Relaxed surfaces of YNbTiO6 (P21/c)

Miller indices refer to the conventional cell with roughly a = 5.2 Å, b = 14.6 Å, c = 5.5 Å, beta = 90.3°. A slab's termination, or an adsorbate's site, needn't be the most stable one. Unless it was free, the lattice is the bulk crystal's, which may come from another functional.

A (001) slab (8 Nb, 48 O, 8 Ti and 8 Y atoms), relaxed in r2SCAN:
72
Lattice="5.1797 0 0 0 14.6411 0 0 0 25.8102" pbc="T T F"
O 4.94 1.478 7.644
O 0.293 5.892 7.847
O 2.341 8.765 7.823
O 2.746 13.202 7.77
O 2.26 3.547 7.97
O 0.335 11.068 8.046
Nb 3.734 2.46 8.577
Ti 3.974 12.242 8.571
Y 3.91 7.307 8.733
Y 1.27 14.606 8.825
Ti 1.121 4.818 8.923
Nb 1.49 9.893 8.96
O 4.716 3.761 9.484
O 3.056 10.961 9.516
O 2.955 1.156 9.611
O 4.79 13.444 9.615
O 2.501 5.926 9.659
O 0.116 8.698 9.709
O 5.05 6.008 10.454
O 2.733 8.653 10.474
O 0.406 1.309 10.584
O 2.167 13.391 10.652
O 2.041 3.714 10.802
O 0.609 10.868 10.873
Nb 3.637 4.875 11.158
Ti 4.119 9.705 11.179
Y 3.933 0 11.454
Y 1.284 7.345 11.586
Ti 1.048 2.429 11.814
Nb 1.619 12.127 11.865
O 4.563 3.567 12.174
O 3.243 11.04 12.219
O 3.039 6.089 12.381
O 4.751 8.574 12.382
O 2.449 1.37 12.52
O 0.188 13.268 12.599
O 5.047 1.373 13.211
O 2.786 13.271 13.29
O 0.483 6.067 13.428
O 2.196 8.552 13.429
O 1.991 3.601 13.592
O 0.672 11.074 13.636
Nb 3.616 2.515 13.945
Ti 4.187 12.212 13.996
Y 3.951 7.296 14.224
Y 1.302 0 14.356
Ti 1.116 4.936 14.632
Nb 1.598 9.766 14.653
O 4.626 3.773 14.938
O 3.193 10.927 15.008
O 3.068 1.25 15.158
O 4.829 13.332 15.226
O 2.502 5.988 15.336
O 0.185 8.634 15.356
O 5.119 5.943 16.101
O 0.445 1.197 16.195
O 2.734 8.715 16.151
O 2.28 13.485 16.199
O 2.179 3.68 16.294
O 0.519 10.88 16.326
Nb 3.745 4.748 16.85
Ti 4.113 9.824 16.887
Y 3.965 0.036 16.985
Y 1.325 7.334 17.077
Ti 1.261 2.4 17.239
Nb 1.501 12.181 17.233
O 4.9 3.573 17.764
O 2.975 11.094 17.84
O 2.489 1.439 18.04
O 2.894 5.876 17.987
O 4.942 8.749 17.963
O 0.295 13.163 18.166

A (13-1) slab (16 Nb, 96 O, 16 Ti and 16 Y atoms), relaxed in r2SCAN:
144
Lattice="7.6453 0 0 -2.9945 18.51 0 0 0 27.6646" pbc="T T F"
O 0.686 13.349 7.532
O 0.812 16.262 8.085
O 2.02 0.104 8.271
O 0.711 3.603 8.511
O 3.589 15.308 8.501
O 3.463 3.202 8.569
O -0.306 6.12 8.598
O 0.501 9.1 8.687
O 3.319 12.393 8.655
O -1.675 12.497 8.874
O 2.753 18.272 8.863
Nb 0.057 13.621 9.092
Ti 4.458 13.667 9.057
O -1.339 15.015 9.05
Ti -0.9 16.968 9.098
Y 3.933 1.11 9.245
Nb 2.258 16.416 9.179
Y 0.101 0.937 9.336
O 6.051 2.634 9.308
O 2.434 5.928 9.306
Nb 0.894 7.362 9.341
Nb 6.806 4.317 9.444
Ti 2.262 3.932 9.52
Y 2.322 10.588 9.451
Y -1.311 10.436 9.576
O 2.711 8.322 9.866
O 5.41 8.253 9.938
O 0.562 11.72 9.932
Ti 4.117 7.009 9.982
O -2.383 17.464 10.102
O 5.202 5.347 10.169
O 1.486 14.544 10.182
O 0.448 17.486 10.228
O 1.907 2.046 10.394
O 4.268 10.894 10.66
O 0.268 4.446 10.925
O 4.369 13.879 10.92
O 0.33 7.532 11.066
O 2.707 16.46 11.213
O 3.14 3.995 11.43
O 6.982 1.008 11.537
O 4.233 1.259 11.485
O -0.838 10.259 11.673
O 1.889 10.258 11.75
O -0.557 13.163 11.663
O 3.98 6.868 11.808
Ti 2.435 14.62 11.905
Ti 0.418 11.539 12.033
O -1.3 15.932 12.106
O 2.307 12.653 12.195
Y 4.54 17.36 12.243
Nb 2.422 1.963 12.277
Nb 4.547 4.889 12.272
Y 6.047 8.172 12.298
Nb -1.934 14.237 12.346
Y 2.087 8.118 12.444
Nb 3.672 11.27 12.37
Y 0.669 17.274 12.416
O 1.869 0.261 12.547
O 5.865 3.509 12.451
Ti 5.719 1.572 12.621
Ti 0.129 4.774 12.824
O 6.287 5.966 12.904
O 4.175 9.368 12.896
O 1.206 15.191 13.049
O 1.408 5.959 13.065
O 3.959 15.042 13.105
O 1.123 3.027 13.21
O 5.032 12.233 13.24
O 2.511 18.248 13.381
O 0.165 8.684 13.683
O 3.78 2.212 13.759
O 0.319 11.678 13.906
O 3.934 5.207 13.982
O -1.407 14.152 14.284
O 6.712 1.658 14.425
O 2.976 10.863 14.454
O 2.691 7.932 14.6
O -0.101 17.21 14.615
O 4.79 17.359 14.559
O -0.076 4.522 14.769
O 5.457 7.925 14.761
Ti 3.97 9.117 14.841
Ti -1.621 12.318 15.044
O 2.23 13.629 15.118
Y 2.011 5.773 15.221
O 5.879 10.382 15.214
Y 0.435 15.127 15.248
Nb 0.427 2.62 15.295
Nb 3.038 18.164 15.318
Y 5.697 5.719 15.366
Nb -0.449 9.002 15.393
Nb 1.677 11.928 15.387
Y 4.209 15.04 15.422
O 1.791 1.238 15.47
Ti 3.681 2.351 15.632
O 2.404 16.468 15.558
Ti -1.331 17.78 15.759
O 2.21 3.632 15.915
O 0.119 7.023 15.857
O 4.656 0.728 16.001
O 4.937 3.632 15.991
O 4.762 12.883 16.127
O 0.958 9.896 16.235
O -0.135 12.632 16.18
O -1.603 15.941 16.452
O 3.768 6.359 16.599
O 7.375 0.012 16.745
O 3.831 9.445 16.74
O -0.17 2.997 17.005
O 2.192 11.845 17.271
O 0.657 14.915 17.437
O -1.104 8.543 17.496
O -0.382 17.857 17.483
O 3.487 14.936 17.563
O 3.537 2.171 17.732
O 6.334 5.638 17.727
Ti -0.018 6.882 17.683
O 1.388 5.569 17.799
Y 5.409 3.455 18.088
Ti 1.837 9.959 18.145
Y 1.777 3.302 18.213
Nb 4.938 9.574 18.221
Nb 3.205 6.529 18.324
Y 3.997 12.953 18.329
O 1.665 7.963 18.358
O 5.693 11.257 18.357
Y 0.165 12.781 18.42
Nb -1.154 15.985 18.486
Ti 7.286 0.224 18.607
Nb 4.041 0.27 18.572
Ti 2.004 15.433 18.567
O 2.443 17.386 18.614
O 5.773 1.394 18.791
O -1.649 14.128 18.802
O 0.78 1.498 19.01
O 3.598 4.791 18.977
O 4.405 7.77 19.067
O 0.636 10.689 19.095
O 3.388 10.287 19.154
O -2.485 17.093 19.163
O 2.079 13.787 19.393
O 0.292 16.138 19.579
O 3.413 0.542 20.133

A (011) slab (8 Nb, 48 O, 8 Ti and 8 Y atoms), relaxed in r2SCAN:
72
Lattice="5.1797 0 0 0.0552 15.6656 0 0 0 25.7042" pbc="T T F"
O 2.459 7.366 7.619
O 0.167 15.254 7.679
O 3.16 10.01 8.503
O 2.397 12.71 8.502
O 4.417 2.075 8.553
O 0.211 4.837 8.615
Nb 1.841 8.739 8.62
Ti 0.665 0.892 8.683
Y 3.863 6.3 9.03
Y 3.922 14.247 8.996
O 0.065 8.033 9.236
O 2.36 0.17 9.369
O 0.689 10.437 9.541
O 1.752 2.629 9.615
Nb 1.785 11.986 10.018
Ti 0.815 4.246 10.118
O 4.947 0.297 10.209
Nb 3.415 1.792 10.177
O 2.727 8.153 10.198
Ti 4.27 9.552 10.245
O 0.241 13.184 10.291
O 2.322 5.427 10.385
O 4.343 3.343 10.903
O 3.358 11.083 10.87
O 2.832 13.525 11.025
O 4.921 5.737 11.067
Y 1.398 15.188 11.723
Y 1.247 7.287 11.753
O 4.792 8.834 11.815
O 3.01 1.01 11.884
Ti 4.308 12.756 12.025
O 0.811 11.629 12.139
O 1.798 3.806 12.242
Nb 3.463 4.825 12.155
O 3.039 6.488 12.843
O 4.801 14.269 12.766
O 0.433 1.396 12.938
O 2.196 9.178 12.861
Nb 1.772 10.84 13.549
O 3.436 11.859 13.463
O 4.424 4.036 13.566
Ti 0.927 2.91 13.679
O 2.225 14.655 13.82
O 0.443 6.831 13.889
Y 3.837 0.478 13.981
Y 3.987 8.379 13.952
O 0.314 9.929 14.637
O 2.403 2.141 14.68
O 1.877 4.582 14.834
O 0.892 12.322 14.801
O 2.912 10.239 15.32
O 4.994 2.481 15.413
Ti 0.965 6.113 15.459
O 2.508 7.512 15.506
Nb 1.82 13.874 15.527
O 0.288 15.368 15.495
Ti 4.42 11.42 15.587
Nb 3.45 3.679 15.686
O 3.483 13.037 16.089
O 4.546 5.229 16.164
O 2.875 15.496 16.335
O 5.17 7.632 16.469
Y 1.313 1.418 16.708
Y 1.372 9.365 16.675
Ti 4.57 14.773 17.022
Nb 3.394 6.927 17.084
O 5.024 10.829 17.089
O 2.838 2.956 17.203
O 2.074 5.655 17.202
O 0.818 13.59 17.151
O 5.068 0.412 18.026
O 2.776 8.3 18.086

A (031) slab (12 Nb, 72 O, 12 Ti and 12 Y atoms), relaxed in r2SCAN:
108
Lattice="5.1797 0 0 0.1655 22.2213 0 0 0 25.7185" pbc="T T F"
O 3.432 4.381 6.857
O 3.877 1.387 7.182
O 3.963 13.079 7.369
O 4.469 16.312 7.377
O 3.598 20.259 7.43
O 0.18 10.006 7.875
Nb 3.419 3.096 7.995
Ti 4.431 14.691 8.105
Nb 4.17 21.904 8.07
Ti 4.209 11.393 8.204
Y 4.213 18.294 8.196
Y 4.091 8.279 8.307
O 0.732 21.536 8.34
O 2.864 10.207 8.403
O 0.351 6.598 8.522
O 1.673 2.852 8.618
O 0.963 14.289 8.662
O 2.216 17.649 8.712
O 4.366 3.625 9.613
O 3.235 0.015 9.726
O 3.5 14.904 9.708
O 2.521 7.789 9.818
O 4.858 11.7 9.837
Y 1.346 10.226 10.028
O 0.221 18.936 10.021
Ti 0.983 6.644 10.122
Ti 0.93 2.839 10.339
O 5.081 8.435 10.319
Nb 1.787 14.094 10.321
O 2.294 12.337 10.359
Y 1.462 21.23 10.393
O 0.456 1.142 10.505
O 1.876 4.965 10.503
Nb 1.795 17.753 10.481
O 2.831 19.511 10.669
O 0.852 16.118 10.75
O 4.476 6.109 11.176
O 3.473 17.195 11.365
O 2.427 2.661 11.531
Nb 3.525 4.482 11.477
Nb 3.567 8.138 11.637
O 3.091 9.891 11.553
O 0.331 13.862 11.656
Ti 4.369 15.556 11.786
Ti 4.343 19.3 11.786
O 4.918 20.961 11.807
Y 4.014 12.109 11.899
Y 3.933 0.967 11.965
O 5.02 3.25 12
O 2.907 14.377 12.095
O 1.922 7.28 12.242
O 0.528 10.648 12.27
O 0.881 18.385 12.429
O 2.371 21.79 12.472
O 3.029 4.622 13.246
O 4.52 8.027 13.289
O 4.872 15.765 13.448
O 3.479 19.133 13.477
O 2.493 12.036 13.624
O 0.214 0.941 13.719
Y 1.302 3.224 13.753
Y 1.386 14.303 13.82
O 0.483 5.452 13.911
Ti 1.057 7.113 13.933
Ti 1.031 10.857 13.932
O 5.07 12.551 14.062
Nb 1.833 18.275 14.081
O 2.807 1.53 14.187
O 2.309 16.522 14.165
Nb 1.875 21.931 14.241
O 1.927 9.218 14.354
O 0.924 20.304 14.543
O 2.569 6.902 15.049
O 4.548 10.295 14.968
O 4.779 3.05 15.214
Nb 3.605 8.659 15.238
O 3.524 21.448 15.215
Y 3.938 5.183 15.325
Ti 4.305 1.352 15.379
Nb 3.613 12.318 15.397
O 3.106 14.076 15.36
O 0.319 17.978 15.399
Ti 4.417 19.769 15.597
O 5.179 7.476 15.697
Y 4.054 16.187 15.691
O 0.542 14.713 15.882
O 2.88 18.624 15.901
O 2 4.176 15.993
O 1.9 11.509 16.011
O 0.869 0.567 16.105
O 3.184 8.763 17.006
O 3.562 1.339 17.1
O 4.437 12.123 17.056
O 5.05 19.815 17.196
O 2.536 16.206 17.316
O 4.668 4.877 17.378
Y 1.309 18.134 17.411
Y 1.187 8.119 17.523
Ti 1.191 15.02 17.514
Nb 1.23 4.509 17.649
Ti 0.969 11.722 17.613
Nb 1.815 1.095 17.724
O 5.22 16.407 17.844
O 1.802 6.154 18.289
O 0.932 10.101 18.341
O 1.437 13.333 18.349
O 1.358 2.804 18.536
O 1.968 22.031 18.862

A (111) slab (12 Nb, 72 O, 12 Ti and 12 Y atoms), relaxed in r2SCAN:
108
Lattice="7.5702 0 0 3.5063 15.1294 0 0 0 28.2204" pbc="T T F"
O 6.626 6.815 7.283
O 1.833 4.978 7.772
Ti 8.26 6.263 8.127
O 3.964 7.596 8.307
Nb 5.216 6.309 8.479
O 4.278 4.714 8.657
O 5.981 2.454 8.942
O 1.149 2.594 8.892
Ti 2.675 3.751 9.148
O 7.045 5.244 9.119
O 8.795 7.564 9.256
O 3.409 14.632 9.709
Nb 7.212 3.419 9.767
O 3.455 2.31 9.925
Y 3.382 8.37 10.338
O 5.41 6.857 10.362
O 5.286 9.615 10.411
O 9.051 12.604 10.445
Y 1.723 0.848 10.51
Y 5.269 1.029 10.498
O 7.12 14.692 10.502
O 1.716 4.522 10.561
Y 7.251 8.437 10.655
Nb 3.159 13.494 11.139
O 7.425 2.086 11.212
O 9.185 9.565 11.168
O 6.32 11.991 11.281
O 6.133 4.246 11.397
Ti 7.689 13.219 11.451
Ti 4.959 5.598 11.845
O 3.203 6.712 11.825
O 3.552 11.638 11.872
O 8.011 6.786 11.996
O 4.624 14.389 11.982
O 9.399 14.472 12.048
Nb 5.376 10.569 12.116
Nb 1.683 5.434 12.287
O 2.472 1.713 12.593
O 5.154 1.825 12.583
O 3.565 4.403 12.575
O 6.694 9.299 12.612
O 3.838 9.309 12.657
Ti 9.744 10.375 12.659
Ti 6.853 2.83 13.015
O 8.468 11.715 13.104
O 5.539 6.531 13.186
O 8.243 4.122 13.251
O 7.195 13.913 13.327
Nb 3.667 2.711 13.592
O 7.52 1.428 13.846
O 5.503 11.534 13.942
O 9.186 8.997 14.014
Y 5.336 15.098 13.993
Y 3.691 7.561 14.111
Y 7.385 7.568 14.109
Y 5.741 0.032 14.227
O 1.891 6.133 14.206
O 5.573 3.596 14.279
O 3.556 13.701 14.375
Nb 7.41 12.418 14.628
O 3.882 1.216 14.893
O 5.537 8.598 15.035
O 2.834 11.007 14.969
O 2.608 3.415 15.116
Ti 4.224 12.3 15.206
Ti 1.332 4.754 15.561
O 4.382 5.83 15.608
O 7.239 5.82 15.563
O 7.511 10.727 15.646
O 5.922 13.304 15.638
O 8.605 13.416 15.628
Nb 9.393 9.695 15.933
Nb 5.701 4.56 16.104
O 1.677 0.657 16.173
O 6.452 0.741 16.239
O 3.065 8.344 16.225
O 7.525 3.492 16.349
O 7.874 8.417 16.395
Ti 6.117 9.532 16.375
Ti 3.388 1.91 16.77
O 4.944 10.884 16.823
O 4.757 3.139 16.939
O 3.652 13.043 17.009
Nb 7.918 1.635 17.081
O 1.892 5.565 17.052
Y 3.826 6.693 17.565
O 3.957 0.437 17.718
O 9.36 10.607 17.66
Y 5.807 14.101 17.722
Y 9.353 14.282 17.71
O 2.026 2.525 17.775
O 5.791 5.515 17.809
Y 7.694 6.759 17.883
O 5.667 8.272 17.859
O 7.622 12.819 18.295
O 7.667 0.497 18.512
Nb 3.864 11.711 18.453
O 2.281 7.565 18.964
O 4.032 9.885 19.102
Ti 8.401 11.378 19.073
O 9.928 12.536 19.329
O 5.095 12.675 19.279
O 6.798 10.415 19.563
Nb 5.861 8.82 19.741
O 7.113 7.533 19.914
Ti 2.816 8.867 20.093
O 9.243 10.151 20.448
O 4.45 8.314 20.938
